Computed properties of Be4ZnSe5 (I-4m2)

This crystal was derived from Be4CdTe5 (I-4m2; itself a constructed crystal) by replacing Cd by Zn, then replacing Te by Se.

HSE06: hybrid DFT (VASP), gave the structure
r2SCAN: meta-GGA DFT (VASP), relaxed for itself
PET-OMat-S+D3(BJ): machine-learned potential, relaxed for itself
mBEEF: meta-GGA DFT (VASP), at the HSE06 geometry

Computing times, on virtual CPUs of a shared AMD EPYC server
Method | k-points | One run
HSE06 (VASP) | 4×4×4 | 4.7 min on 16 CPUs
r2SCAN (VASP) | 8×8×8 | 3.6 min on 6 CPUs
mBEEF (VASP) | 8×8×8 | 7.3 min on 2 CPUs
mBJ (VASP) | 8×8×8 | 5.7 min on 1 CPU
SCAN0 (VASP) | 4×4×4 | 4.2 min on 16 CPUs
PET-OMat-S+D3(BJ) | n/a | under 1 s on 1 CPU
One run is the wall time to compute the 10-atom cell from scratch, at fixed geometry with those k-points, plus any analysis of its bands, orbitals and charges, which differs between methods. Semilocal runs correct the energies, forces and stresses of HSE06 (VASP) for a coarse k-mesh, and a single run's time leaves them out.

mBEEF is a meta-GGA that was fitted to molecules, solids and adsorption together. mBEEF typically makes a semiconductor's gap 0.5 eV too narrow. The HSE06 k-mesh is coarse, which can put its gap about 0.05 eV off.

Property | HSE06 | r2SCAN | PET-OMat-S+D3(BJ) | mBEEF
Band gap (eV) | 3.42 | 3.02 | n/a | 3.29
Formation energy (eV/atom) | −0.908 | −0.905 | −0.738 | n/a
Volume per atom (Å³) | 18.15 | 18.28 | 17.79 | n/a
Bulk modulus (GPa) | n/a | n/a | 77 | n/a
Harmonic-mean electron mass (m_e) | n/a | n/a | n/a | 0.420
Harmonic-mean hole mass (m_e) | 0.40 | 0.41 | n/a | 0.44

In HSE06 the gap is indirect; the valence edge is mainly Se p. SCAN0 typically makes a semiconductor's gap 0.7 eV too wide. The hybrid SCAN0 in the program VASP disagrees on the band gap, giving 4.40 eV.

At 0 K, PET-OMat-S+D3(BJ) finds no imaginary vibration in a supercell of 40 atoms.

The crystal is tetragonal (I-4m2). Its primitive cell in POSCAR format:
Be4ZnSe5
1.0
0 -3.7025 0
-3.7025 0 0
1.8513 -1.8513 -13.2392
Be Zn Se
4 1 5
Direct
0.2021 0.7979 0.5957
0.7979 0.2021 0.4043
0.3938 0.6062 0.2125
0.6062 0.3938 0.7875
0 0 0
0.25 0.25 0.5
0.059 0.441 0.882
0.441 0.059 0.118
0.6542 0.8458 0.6915
0.8458 0.6542 0.3085

Be has 4 Se at 2.23 to 2.25 Å; Zn has 4 Se at 2.42 Å.